Relaxed point defects in Zn2Mo3O8 (P63mc)

Each is one defect in a periodic cell, named by the atoms that it adds and removes. Nearby atoms may have rearranged, and its site needn't be the most stable one. Unless it was free, the lattice is the bulk crystal's, which may come from another functional.

One Mo vacancy (Mo17O48Zn12, charge -2), loosely relaxed in r2SCAN:
77
Lattice="0 0 9.9278 8.6424 4.9897 0 0 9.9794 0" pbc="T T T"
Zn 2.82 1.697 0.215
Zn 0.02 6.647 0.185
Zn 5.778 6.638 0.187
O 2.892 3.336 1.326
O 1.428 5.816 1.314
O 4.308 5.814 1.289
O 7.201 5.834 1.316
O 5.577 8.295 1.323
O 1.436 10.792 1.322
O 7.13 10.975 1.325
O 8.638 13.318 1.291
O 0.137 3.249 1.441
O 5.748 3.332 1.42
O 2.87 8.323 1.42
O 4.276 10.837 1.373
Mo 4.575 9.198 2.39
Mo 5.847 11.399 2.389
Mo 1.569 4.278 2.525
Mo 4.135 4.275 2.464
Mo 7.389 4.271 2.488
Mo 2.875 6.43 2.49
Mo 8.605 6.483 2.522
Mo 1.247 9.246 2.463
O 1.421 2.504 3.591
O 5.765 4.879 3.622
O 1.537 7.535 3.625
O 4.235 7.54 3.632
O 2.896 9.814 3.587
O 4.471 12.541 3.59
O 7.112 12.518 3.635
O 0.2 4.86 3.732
O 7.411 7.373 3.731
O 5.696 10.017 3.721
O 2.916 4.999 3.904
O 0.01 9.946 3.9
Zn 5.797 6.677 4.427
Zn 2.939 11.607 4.381
Zn 8.639 11.596 4.429
Zn 8.568 8.356 5.018
Zn 2.882 8.318 5.075
Zn 5.76 13.302 5.075
O 1.419 4.148 6.289
O 4.317 4.157 6.277
O 7.193 4.169 6.276
O 2.865 6.655 6.278
O 8.64 6.675 6.29
O 1.438 9.151 6.278
O 4.317 9.152 6.281
O 7.183 9.158 6.297
O 5.755 11.642 6.283
O 5.747 6.663 6.403
O 2.885 11.639 6.366
O 8.625 11.648 6.403
Mo 1.255 0.74 7.433
Mo 2.868 3.533 7.43
Mo 1.608 5.709 7.436
Mo 4.127 5.717 7.437
Mo 7.381 5.731 7.435
Mo 4.491 10.712 7.445
Mo 8.635 13.526 7.435
Mo 5.749 8.53 7.453
Mo 7.01 10.712 7.456
O 1.532 2.441 8.569
O 4.212 2.436 8.58
O 5.752 5.106 8.575
O 1.332 7.432 8.577
O 4.405 7.425 8.58
O 7.091 7.435 8.601
O 2.876 10.101 8.579
O 8.629 10.097 8.599
O 7.293 12.429 8.579
O 2.868 4.983 8.844
O 8.639 5.001 8.844
O 5.744 9.987 8.866
Zn 5.75 3.332 9.42
Zn 2.869 8.322 9.421
Zn 8.629 8.323 9.507

One Mo vacancy (Mo17O48Zn12, charge -1, atomic moments summing to 0.9 μB), loosely relaxed in r2SCAN:
77
Lattice="0 0 9.9278 8.6424 4.9897 0 0 9.9794 0" pbc="T T T"
Zn 2.812 1.686 0.216
Zn 0.023 6.639 0.166
Zn 5.763 6.642 0.162
O 2.888 3.329 1.327
O 1.428 5.812 1.319
O 4.313 5.806 1.288
O 7.189 5.852 1.32
O 5.581 8.29 1.328
O 7.138 10.977 1.325
O 8.636 13.306 1.304
O 0.137 3.21 1.429
O 5.765 3.344 1.419
O 2.866 8.313 1.417
O 1.449 10.756 1.406
O 4.279 10.839 1.375
Mo 4.583 9.199 2.39
Mo 5.855 11.404 2.385
Mo 1.574 4.281 2.529
Mo 4.135 4.263 2.461
Mo 7.388 4.28 2.471
Mo 2.888 6.421 2.479
Mo 1.277 9.203 2.466
Mo 8.537 6.574 2.551
O 1.41 2.501 3.575
O 5.784 4.885 3.599
O 1.53 7.532 3.605
O 4.224 7.536 3.628
O 2.905 9.804 3.587
O 4.476 12.544 3.592
O 7.128 12.547 3.62
O 0.187 4.837 3.735
O 7.382 7.352 3.748
O 5.709 10.017 3.713
O 2.916 4.993 3.899
O 0.09 9.985 3.866
Zn 2.936 11.605 4.384
Zn 8.63 11.582 4.429
Zn 5.734 6.649 4.455
Zn 2.891 8.322 5.092
Zn 8.58 8.381 5.075
Zn 5.756 13.292 5.086
O 1.422 4.147 6.298
O 4.316 4.161 6.275
O 7.196 4.176 6.262
O 2.864 6.654 6.275
O 8.64 6.681 6.282
O 1.44 9.154 6.275
O 4.315 9.156 6.284
O 7.176 9.16 6.297
O 5.753 11.642 6.28
O 5.746 6.666 6.403
O 2.883 11.642 6.364
O 8.626 11.648 6.397
Mo 1.254 0.741 7.429
Mo 2.875 3.534 7.435
Mo 1.61 5.713 7.436
Mo 4.127 5.719 7.438
Mo 7.38 5.732 7.431
Mo 4.489 10.717 7.447
Mo 8.633 13.527 7.427
Mo 5.746 8.535 7.455
Mo 7.007 10.717 7.455
O 1.539 2.434 8.586
O 4.212 2.438 8.582
O 5.755 5.11 8.573
O 1.327 7.432 8.577
O 4.403 7.428 8.579
O 7.089 7.436 8.598
O 2.869 10.108 8.591
O 8.628 10.097 8.6
O 7.293 12.432 8.572
O 2.871 4.988 8.846
O 8.637 5 8.841
O 5.742 9.993 8.868
Zn 5.751 3.332 9.412
Zn 2.868 8.322 9.407
Zn 8.629 8.321 9.473

One interstitial O atom (Mo18O49Zn12, charge -2), loosely relaxed in r2SCAN:
79
Lattice="0 0 9.9278 8.6424 4.9897 0 0 9.9794 0" pbc="T T T"
Zn 0.046 6.739 0.216
Zn 5.72 6.74 0.212
Zn 2.885 11.544 0.343
O 1.012 0.913 1.02
O 4.753 10.891 1.018
O 2.883 3.374 1.299
O 1.476 5.833 1.28
O 4.291 5.83 1.274
O 5.804 3.402 1.427
O 7.06 5.891 1.398
O 2.886 8.333 1.393
O 0.032 8.399 1.367
O 5.735 8.397 1.364
O 8.608 8.393 1.429
O 7.343 10.872 1.388
O 2.883 10.736 2.201
Mo 1.625 4.306 2.477
Mo 4.143 4.306 2.475
Mo 7.405 4.332 2.49
Mo 2.885 6.498 2.476
Mo 8.598 6.517 2.453
Mo 7.001 9.32 2.491
Mo 1.358 9.413 2.46
Mo 4.412 9.412 2.461
Mo 5.807 11.504 2.453
O 1.511 7.541 3.537
O 4.26 7.54 3.528
O 1.341 2.596 3.605
O 4.427 2.597 3.606
O 0.023 4.906 3.646
O 5.747 4.902 3.653
O 7.284 7.631 3.681
O 7.125 12.62 3.675
O 0.063 0.113 3.882
O 2.886 5.03 3.89
O 5.707 10.092 3.883
O 2.886 9.585 3.98
Zn 2.883 11.539 4.32
Zn 0.013 6.696 4.43
Zn 5.753 6.695 4.431
Zn 0.015 3.319 5.097
Zn 5.747 3.32 5.096
Zn 2.878 8.171 5.211
O 1.445 4.142 6.271
O 4.316 4.141 6.274
O 2.881 6.6 6.301
O 8.642 6.634 6.285
O 1.434 9.104 6.338
O 4.327 9.103 6.335
O 7.205 9.133 6.276
O 5.761 11.625 6.284
O 7.199 14.123 6.275
O 0.009 6.638 6.396
O 5.752 6.637 6.397
O 2.88 11.61 6.375
Mo 2.88 3.495 7.44
Mo 7.377 5.7 7.443
Mo 5.784 8.511 7.447
Mo 7.028 10.691 7.445
Mo 8.62 13.501 7.448
Mo 1.614 5.671 7.459
Mo 4.148 5.671 7.463
Mo 1.254 10.696 7.458
Mo 4.509 10.695 7.453
O 1.531 2.431 8.549
O 0.005 5.068 8.562
O 5.756 5.07 8.566
O 1.334 7.403 8.6
O 4.425 7.404 8.596
O 7.101 7.401 8.604
O 2.881 10.111 8.622
O 4.226 12.407 8.553
O 7.301 12.391 8.602
O 5.796 9.953 8.848
O 2.878 4.937 8.864
O 8.605 14.943 8.85
Zn 0.02 3.299 9.439
Zn 2.881 8.311 9.402
Zn 5.741 13.276 9.438

One interstitial O atom (Mo18O49Zn12, charge -1, atomic moments summing to 0.9 μB), loosely relaxed in r2SCAN:
79
Lattice="0 0 9.9278 8.6424 4.9897 0 0 9.9794 0" pbc="T T T"
Zn 0.053 6.733 0.198
Zn 5.712 6.737 0.2
Zn 2.883 11.581 0.28
O 1.013 0.948 1.039
O 4.751 10.923 1.038
O 2.883 3.356 1.309
O 1.47 5.819 1.288
O 4.294 5.817 1.281
O 5.812 3.4 1.43
O 7.055 5.889 1.392
O 2.885 8.298 1.385
O 0.031 8.395 1.381
O 5.737 8.399 1.391
O 8.596 8.392 1.432
O 7.349 10.87 1.383
O 2.881 10.656 2.151
Mo 1.626 4.291 2.481
Mo 4.141 4.293 2.479
Mo 7.396 4.337 2.479
Mo 2.884 6.477 2.469
Mo 8.593 6.518 2.453
Mo 7.016 9.331 2.482
Mo 1.38 9.383 2.466
Mo 4.376 9.389 2.469
Mo 5.813 11.508 2.452
O 1.512 7.553 3.53
O 4.254 7.553 3.522
O 1.347 2.576 3.601
O 4.42 2.575 3.602
O 0.011 4.901 3.643
O 5.755 4.898 3.644
O 7.291 7.621 3.656
O 7.121 12.61 3.655
O 0.083 0.087 3.868
O 2.885 5.017 3.892
O 5.684 10.058 3.868
O 2.883 9.607 3.989
Zn 0.015 6.699 4.435
Zn 5.75 6.699 4.431
Zn 2.881 11.562 4.388
Zn 0.016 3.317 5.109
Zn 5.749 3.32 5.107
Zn 2.877 8.185 5.227
O 0.003 1.648 6.285
O 1.446 4.142 6.273
O 4.318 4.142 6.276
O 2.882 6.603 6.294
O 1.436 9.112 6.342
O 4.326 9.111 6.339
O 7.205 9.138 6.272
O 5.76 11.628 6.284
O 7.201 14.128 6.272
O 0.009 6.644 6.392
O 5.754 6.644 6.39
O 2.882 11.616 6.389
Mo 2.882 3.505 7.444
Mo 7.377 5.705 7.443
Mo 5.787 8.517 7.448
Mo 7.029 10.695 7.446
Mo 8.619 13.506 7.45
Mo 1.616 5.678 7.456
Mo 4.149 5.678 7.459
Mo 1.251 10.699 7.464
Mo 4.514 10.698 7.459
O 1.536 2.435 8.564
O 0.006 5.081 8.567
O 5.757 5.082 8.571
O 1.333 7.406 8.599
O 4.43 7.407 8.597
O 7.099 7.407 8.607
O 2.881 10.115 8.631
O 4.224 12.411 8.568
O 7.305 12.396 8.605
O 2.88 4.95 8.863
O 8.602 4.969 8.855
O 5.8 9.958 8.854
Zn 0.014 3.311 9.43
Zn 2.882 8.31 9.385
Zn 5.749 13.29 9.428

One interstitial Zn atom (Mo18O48Zn13, charge +2), loosely relaxed in r2SCAN:
79
Lattice="0 0 9.9278 8.6424 4.9897 0 0 9.9794 0" pbc="T T T"
Zn 0.002 6.634 0.133
Zn 5.717 6.636 0.135
Zn 2.866 1.694 0.172
O 1.416 0.826 1.26
O 2.862 3.321 1.315
O 1.427 5.797 1.305
O 4.292 5.798 1.301
O 7.169 5.809 1.253
O 5.735 8.321 1.264
O 4.312 10.806 1.265
O 7.197 10.798 1.257
O 8.63 13.312 1.257
O 5.758 3.334 1.385
O 2.86 8.308 1.403
O 8.609 8.323 1.385
Mo 7.359 4.259 2.441
Mo 8.599 6.458 2.383
Mo 1.231 9.237 2.404
Mo 4.488 9.238 2.412
Mo 7.007 9.25 2.441
Mo 5.766 11.449 2.389
Mo 1.607 4.246 2.474
Mo 4.115 4.249 2.471
Mo 2.861 6.426 2.456
O 1.24 2.538 3.594
O 5.762 4.89 3.583
O 1.525 7.567 3.584
O 4.2 7.562 3.581
O 7.267 7.556 3.565
O 8.605 9.879 3.586
O 4.49 12.523 3.596
O 7.107 12.547 3.559
O 2.864 9.896 3.682
O 0.001 0.02 3.851
O 2.863 4.986 3.881
O 5.721 10 3.852
Zn 5.74 6.673 4.414
Zn 8.628 11.66 4.414
Zn 1.513 1.045 4.832
Zn 4.161 11.049 4.824
Zn 5.8 3.443 5.093
Zn 2.858 8.219 5.097
Zn 8.565 8.432 5.093
O 0.029 1.648 6.239
O 1.418 9.197 6.245
O 4.296 9.192 6.246
O 5.687 11.628 6.237
O 1.411 4.15 6.253
O 4.309 4.148 6.255
O 7.211 4.181 6.262
O 2.86 6.64 6.256
O 7.15 9.17 6.26
O 5.748 6.661 6.36
O 2.858 11.603 6.355
O 8.613 11.651 6.36
Mo 2.859 3.535 7.401
Mo 1.596 5.707 7.406
Mo 4.124 5.706 7.409
Mo 7.367 5.738 7.424
Mo 5.73 8.524 7.423
Mo 6.993 10.727 7.424
Mo 8.632 13.511 7.424
Mo 1.251 0.722 7.537
Mo 4.472 10.698 7.531
O 5.75 5.118 8.543
O 1.315 7.422 8.544
O 4.407 7.421 8.543
O 7.092 7.439 8.526
O 8.611 10.111 8.541
O 7.269 12.428 8.525
O 1.52 2.439 8.58
O 4.195 2.435 8.583
O 2.859 10.053 8.609
O 2.858 4.978 8.814
O 8.582 4.973 8.862
O 5.778 9.963 8.862
Zn 5.749 3.349 9.379
Zn 2.863 8.258 9.404
Zn 8.612 8.344 9.38

One interstitial Zn atom (Mo18O48Zn13, charge +1, atomic moments summing to 0.9 μB), loosely relaxed in r2SCAN:
79
Lattice="0 0 9.9278 8.6424 4.9897 0 0 9.9794 0" pbc="T T T"
Zn 0.001 6.642 0.119
Zn 5.718 6.635 0.118
Zn 2.865 1.696 0.152
O 1.417 0.826 1.26
O 2.861 3.316 1.322
O 1.425 5.794 1.309
O 4.292 5.794 1.306
O 7.166 5.809 1.254
O 5.733 8.316 1.262
O 4.307 10.805 1.264
O 7.199 10.796 1.254
O 8.631 13.309 1.259
O 5.754 3.328 1.387
O 2.862 8.305 1.403
O 8.608 8.32 1.387
Mo 7.357 4.256 2.437
Mo 8.6 6.452 2.385
Mo 1.231 9.239 2.406
Mo 4.491 9.237 2.411
Mo 7.004 9.248 2.44
Mo 5.766 11.441 2.389
Mo 1.603 4.24 2.477
Mo 4.117 4.243 2.475
Mo 2.86 6.425 2.459
O 7.11 12.538 3.549
O 1.242 2.53 3.592
O 5.76 4.886 3.582
O 1.524 7.561 3.582
O 4.202 7.558 3.581
O 7.26 7.551 3.555
O 8.603 9.875 3.586
O 4.489 12.512 3.601
O 2.86 9.901 3.67
O 8.635 5.002 3.84
O 5.728 9.994 3.849
O 2.862 4.982 3.882
Zn 5.743 6.667 4.426
Zn 8.628 11.658 4.425
Zn 4.178 11.028 4.846
Zn 1.514 1.033 4.854
Zn 5.801 3.43 5.109
Zn 2.86 8.23 5.113
Zn 8.566 8.419 5.108
O 0.04 1.654 6.199
O 7.226 4.186 6.22
O 1.412 9.204 6.211
O 4.307 9.197 6.215
O 7.144 9.182 6.237
O 5.687 11.634 6.221
O 1.414 4.159 6.253
O 4.305 4.153 6.257
O 2.862 6.639 6.253
O 5.746 6.66 6.361
O 2.86 11.609 6.368
O 8.616 11.651 6.36
Mo 2.857 3.539 7.412
Mo 1.594 5.715 7.41
Mo 4.127 5.712 7.412
Mo 7.379 5.732 7.422
Mo 5.74 8.53 7.419
Mo 6.988 10.726 7.423
Mo 8.622 13.528 7.421
Mo 4.467 10.699 7.546
Mo 1.242 0.721 7.553
O 5.743 5.121 8.549
O 4.401 7.421 8.547
O 7.086 7.447 8.535
O 8.613 10.11 8.543
O 7.272 12.428 8.539
O 1.526 2.467 8.598
O 4.192 2.463 8.6
O 1.316 7.421 8.551
O 2.86 10.054 8.618
O 2.857 4.99 8.82
O 8.577 4.972 8.877
O 5.78 9.961 8.868
Zn 5.754 3.354 9.373
Zn 2.86 8.262 9.396
Zn 8.606 8.344 9.375

One interstitial Mo atom (Mo19O48Zn12, charge +4), loosely relaxed in r2SCAN:
79
Lattice="0 0 9.9278 8.6424 4.9897 0 0 9.9794 0" pbc="T T T"
Zn 5.771 6.607 0.133
Zn 0.018 6.699 0.129
Zn 2.837 1.696 0.176
O 5.815 8.331 1.238
O 7.229 10.852 1.244
O 1.399 0.871 1.346
O 2.867 3.32 1.315
O 1.461 5.831 1.279
O 4.338 5.804 1.288
O 4.308 10.798 1.25
O 0.008 3.341 1.398
O 7.207 5.8 1.357
O 0.041 8.347 1.365
O 2.925 8.311 1.381
O 5.799 13.312 1.379
Mo 1.638 4.307 2.441
Mo 4.14 4.256 2.446
Mo 2.907 6.444 2.432
Mo 4.569 9.213 2.361
Mo 1.334 9.268 2.422
Mo 7.051 9.313 2.419
Mo 5.762 11.457 2.361
Mo 8.57 6.549 2.497
Mo 7.361 14.201 2.53
O 1.373 2.479 3.648
O 0.022 4.893 3.595
O 5.718 4.887 3.575
O 1.613 7.579 3.601
O 4.258 7.598 3.57
O 7.306 7.646 3.59
O 4.519 12.525 3.579
O 7.13 12.545 3.569
O 2.845 9.976 3.697
O 5.738 10.015 3.822
O 2.893 5.012 3.851
O 8.071 5.256 4.091
Zn 0.051 6.691 4.415
Zn 5.789 6.653 4.433
Mo 1.259 0.801 4.612
Zn 4.209 11.075 4.833
Zn 5.763 3.446 5.105
Zn 2.958 8.113 5.108
Zn 8.536 8.538 5.141
O 0.038 1.591 6.143
O 1.341 9.252 6.069
O 1.399 4.14 6.248
O 4.281 9.164 6.238
O 5.676 11.622 6.242
O 4.29 4.131 6.259
O 7.173 4.152 6.29
O 2.855 6.607 6.289
O 7.119 9.169 6.282
O 2.792 11.553 6.257
O 5.738 6.643 6.377
O 8.604 11.636 6.362
Mo 2.841 3.505 7.385
Mo 1.58 5.674 7.423
Mo 4.117 5.671 7.428
Mo 7.349 5.725 7.424
Mo 5.702 8.509 7.435
Mo 6.969 10.724 7.436
Mo 8.621 13.485 7.405
Mo 1.249 10.693 7.523
Mo 4.449 10.681 7.518
O 1.319 7.431 8.511
O 7.11 7.424 8.503
O 7.278 12.439 8.525
O 1.487 2.403 8.554
O 4.16 2.403 8.582
O 5.769 5.096 8.552
O 4.42 7.388 8.561
O 2.823 10.026 8.57
O 8.596 10.112 8.551
O 2.845 4.926 8.821
O 8.591 14.931 8.843
O 5.742 9.96 8.865
Zn 5.728 3.319 9.37
Zn 2.873 8.24 9.382
Zn 8.609 8.343 9.383

One interstitial Mo atom (Mo19O48Zn12, charge +5, atomic moments summing to 0.9 μB), loosely relaxed in r2SCAN:
79
Lattice="0 0 9.9278 8.6424 4.9897 0 0 9.9794 0" pbc="T T T"
Zn 5.749 6.627 0.13
Zn 0.019 6.659 0.13
Zn 2.857 1.702 0.18
O 4.326 10.801 1.247
O 7.227 10.8 1.242
O 1.439 0.843 1.339
O 2.876 3.326 1.323
O 1.447 5.819 1.306
O 4.321 5.809 1.299
O 7.217 5.818 1.321
O 5.782 8.313 1.255
O 0.026 8.35 1.324
O 0.01 3.299 1.411
O 5.81 3.359 1.372
O 2.853 8.348 1.411
Mo 2.892 6.438 2.442
Mo 4.54 9.23 2.376
Mo 7.043 9.267 2.424
Mo 5.778 11.441 2.359
Mo 1.635 4.28 2.467
Mo 4.13 4.256 2.458
Mo 8.627 6.498 2.455
Mo 1.301 9.236 2.462
Mo 7.32 14.202 2.463
O 7.14 12.541 3.511
O 5.784 4.898 3.566
O 1.554 7.6 3.607
O 4.221 7.591 3.577
O 7.328 7.555 3.592
O 8.638 9.876 3.585
O 4.544 12.539 3.589
O 1.352 2.514 3.653
O 2.881 9.961 3.689
O 5.754 10 3.823
O 8.475 4.913 3.914
O 2.895 5.014 3.866
Zn 0.005 6.664 4.429
Zn 5.751 6.686 4.423
Mo 1.358 0.861 4.759
Zn 4.275 11.054 4.828
Zn 5.756 3.463 5.122
Zn 2.954 8.132 5.119
Zn 8.521 8.535 5.124
O 0.013 1.599 6.136
O 1.376 9.238 6.138
O 2.754 1.589 6.201
O 4.28 9.191 6.234
O 5.675 11.641 6.248
O 1.38 4.155 6.251
O 4.28 4.154 6.258
O 7.185 4.173 6.282
O 2.838 6.622 6.285
O 7.114 9.184 6.282
O 5.727 6.656 6.366
O 8.592 11.651 6.368
Mo 2.827 3.528 7.384
Mo 1.567 5.689 7.421
Mo 4.103 5.693 7.424
Mo 7.332 5.752 7.424
Mo 5.692 8.525 7.431
Mo 6.965 10.736 7.44
Mo 8.62 13.491 7.419
Mo 4.443 10.697 7.527
Mo 1.236 0.723 7.553
O 5.76 5.118 8.542
O 1.309 7.442 8.519
O 7.103 7.443 8.49
O 7.267 12.452 8.524
O 1.482 2.42 8.559
O 4.152 2.421 8.576
O 4.405 7.407 8.558
O 2.817 10.042 8.583
O 8.585 10.123 8.559
O 2.835 4.942 8.818
O 8.552 4.968 8.852
O 5.73 9.974 8.865
Zn 5.716 3.341 9.349
Zn 2.861 8.254 9.402
Zn 8.6 8.352 9.392

One interstitial Mo atom (Mo19O48Zn12, charge +3, atomic moments summing to 0.9 μB), loosely relaxed in r2SCAN:
79
Lattice="0 0 9.9278 8.6424 4.9897 0 0 9.9794 0" pbc="T T T"
Zn 5.766 6.614 0.14
Zn 0.025 6.695 0.138
Zn 2.841 1.695 0.183
O 5.808 8.336 1.237
O 4.317 10.798 1.241
O 7.224 10.85 1.236
O 1.398 0.88 1.327
O 2.872 3.326 1.301
O 1.458 5.819 1.286
O 4.331 5.798 1.281
O 7.194 5.808 1.345
O 0.034 8.346 1.342
O 0.004 3.348 1.395
O 2.939 8.294 1.383
O 5.792 13.303 1.378
Mo 4.135 4.254 2.449
Mo 2.904 6.428 2.438
Mo 4.559 9.22 2.376
Mo 1.327 9.27 2.405
Mo 7.044 9.315 2.422
Mo 5.763 11.452 2.365
Mo 1.642 4.282 2.458
Mo 8.576 6.536 2.488
Mo 7.373 14.214 2.521
O 1.34 2.529 3.633
O 0.009 4.916 3.583
O 5.707 4.875 3.578
O 1.614 7.565 3.596
O 4.273 7.572 3.562
O 7.293 7.657 3.578
O 4.507 12.517 3.575
O 7.123 12.549 3.574
O 2.905 9.932 3.661
O 5.739 10.02 3.83
O 2.897 5 3.863
O 8.051 5.283 4.087
Zn 5.806 6.642 4.427
Zn 0.046 6.701 4.409
Mo 1.247 0.76 4.627
Zn 4.175 11.071 4.824
Zn 5.768 3.444 5.097
Zn 2.962 8.133 5.083
Zn 8.558 8.518 5.108
O 1.36 9.218 6.132
O 0.029 1.628 6.207
O 1.401 4.148 6.245
O 4.289 9.169 6.238
O 5.671 11.619 6.237
O 4.294 4.131 6.258
O 7.168 4.152 6.308
O 2.86 6.62 6.279
O 7.135 9.166 6.272
O 2.796 11.555 6.275
O 5.744 6.64 6.376
O 8.609 11.644 6.361
Mo 2.84 3.514 7.385
Mo 1.588 5.682 7.417
Mo 4.115 5.675 7.424
Mo 7.353 5.723 7.437
Mo 5.714 8.508 7.425
Mo 6.977 10.724 7.425
Mo 8.619 13.493 7.423
Mo 1.235 10.691 7.533
Mo 4.448 10.682 7.514
O 1.321 7.43 8.52
O 4.418 7.396 8.548
O 7.103 7.427 8.517
O 8.602 10.113 8.543
O 7.272 12.429 8.529
O 1.49 2.41 8.563
O 4.165 2.407 8.575
O 5.755 5.1 8.557
O 2.829 10.031 8.58
O 2.845 4.936 8.819
O 5.752 9.959 8.854
O 8.584 14.933 8.87
Zn 5.729 3.321 9.376
Zn 2.878 8.244 9.392
Zn 8.607 8.349 9.388

O in place of one Zn atom (Mo18O49Zn11, charge -2), loosely relaxed in r2SCAN:
78
Lattice="0 0 9.9278 8.6424 4.9897 0 0 9.9794 0" pbc="T T T"
Zn 2.804 1.705 0.14
Zn 8.637 11.557 0.14
Zn 5.772 6.664 0.229
O 1.417 0.843 1.322
O 2.868 3.323 1.337
O 1.428 5.817 1.337
O 4.309 5.818 1.308
O 4.306 10.818 1.3
O 7.196 10.789 1.321
O 8.638 13.294 1.301
O 5.764 3.334 1.427
O 7.157 5.793 1.439
O 2.885 8.319 1.428
O 5.71 8.295 1.442
O 0.007 3.334 1.625
Mo 0.002 1.464 2.508
Mo 1.601 4.254 2.498
Mo 4.134 4.268 2.484
Mo 2.879 6.441 2.484
Mo 1.25 9.247 2.475
Mo 4.475 9.296 2.505
Mo 7.028 9.254 2.508
Mo 5.749 11.435 2.475
Mo 7.404 14.203 2.504
O 4.414 2.556 3.622
O 5.752 4.846 3.646
O 1.537 7.54 3.623
O 4.189 7.553 3.646
O 2.854 9.874 3.629
O 7.095 12.509 3.628
O 1.355 2.551 3.655
O 0.002 4.893 3.655
O 7.3 7.544 3.681
O 2.884 4.995 3.899
O 0.019 9.948 3.904
O 5.741 10.017 3.904
Zn 5.74 6.643 4.409
Zn 0.001 6.663 4.464
Zn 2.887 11.644 4.464
Zn 5.752 3.329 5.137
Zn 2.877 8.308 5.137
Zn 0.007 3.331 5.15
O 0.063 1.604 6.166
O 4.312 9.229 6.219
O 7.181 9.231 6.166
O 7.268 14.09 6.219
O 1.462 4.171 6.263
O 4.33 4.168 6.296
O 5.748 6.646 6.331
O 2.894 6.657 6.297
O 1.485 9.146 6.294
O 5.783 11.683 6.293
O 2.909 1.69 6.381
O 0.037 6.665 6.381
Mo 7.407 5.691 7.349
Mo 1.277 0.769 7.425
Mo 4.155 5.725 7.436
Mo 0.037 8.524 7.441
Mo 5.75 8.559 7.35
Mo 4.521 10.74 7.441
Mo 7.067 10.7 7.425
Mo 2.866 3.536 7.464
Mo 1.614 5.706 7.464
O 7.244 7.509 8.175
O 1.633 2.393 8.522
O 0.007 5.207 8.522
O 5.822 5.156 8.562
O 1.383 7.46 8.593
O 4.496 7.453 8.564
O 2.923 10.09 8.569
O 4.271 12.438 8.592
O 7.318 12.457 8.57
O 8.638 5.028 8.815
O 5.792 9.959 8.815
O 2.891 4.996 8.873
Zn 5.8 3.368 9.408
Zn 2.935 8.331 9.409
O 7.389 7.608 9.582

O in place of one Zn atom (Mo18O49Zn11, charge -1, atomic moments summing to 0.9 μB), loosely relaxed in r2SCAN:
78
Lattice="0 0 9.9278 8.6424 4.9897 0 0 9.9794 0" pbc="T T T"
Zn 2.817 1.696 0.142
Zn 8.641 11.566 0.142
Zn 5.751 6.643 0.246
O 1.417 0.831 1.314
O 2.868 3.314 1.332
O 1.424 5.814 1.335
O 4.3 5.808 1.322
O 4.304 10.801 1.298
O 7.192 10.79 1.314
O 8.628 13.293 1.299
O 5.754 3.325 1.429
O 7.152 5.796 1.403
O 2.878 8.309 1.428
O 5.722 8.28 1.401
O 0.007 3.328 1.587
Mo 1.596 4.245 2.487
Mo 4.125 4.256 2.489
Mo 2.868 6.432 2.491
Mo 8.641 6.446 2.494
Mo 1.244 9.24 2.469
Mo 7.023 9.248 2.493
Mo 4.478 9.272 2.493
Mo 5.744 11.423 2.47
Mo 7.39 14.207 2.495
O 1.34 2.54 3.644
O 5.747 4.85 3.643
O 1.532 7.536 3.623
O 4.195 7.54 3.641
O 2.861 9.862 3.622
O 8.632 9.867 3.644
O 4.411 12.523 3.621
O 7.091 12.51 3.62
O 7.296 7.538 3.659
O 2.872 4.982 3.9
O 0.007 9.951 3.892
O 5.744 9.995 3.892
Zn 5.747 6.644 4.425
Zn 2.875 11.637 4.455
Zn 8.636 11.64 4.455
Zn 0 3.328 5.138
Zn 5.752 3.33 5.118
Zn 2.877 8.313 5.123
O 0.039 1.614 6.184
O 4.311 9.228 6.232
O 7.177 9.214 6.19
O 7.263 14.088 6.228
O 1.462 4.176 6.266
O 4.344 4.178 6.316
O 2.906 6.67 6.315
O 1.489 9.157 6.295
O 5.788 11.687 6.287
O 2.906 1.693 6.384
O 0.034 6.67 6.384
O 5.761 6.657 6.359
Mo 1.277 0.778 7.431
Mo 4.156 5.732 7.442
Mo 7.414 5.663 7.356
Mo 0.052 8.524 7.444
Mo 5.73 8.589 7.36
Mo 7.066 10.711 7.429
Mo 4.525 10.764 7.443
Mo 2.867 3.54 7.462
Mo 1.613 5.712 7.463
O 7.333 7.557 8.224
O 1.607 2.398 8.518
O 0.001 5.198 8.52
O 4.266 2.463 8.597
O 5.843 5.192 8.604
O 1.383 7.463 8.597
O 4.535 7.46 8.603
O 2.922 10.098 8.564
O 7.32 12.463 8.562
O 8.639 5.032 8.82
O 5.785 9.972 8.82
O 2.887 4.998 8.87
Zn 5.803 3.369 9.42
Zn 2.938 8.342 9.416
O 7.442 7.665 9.567
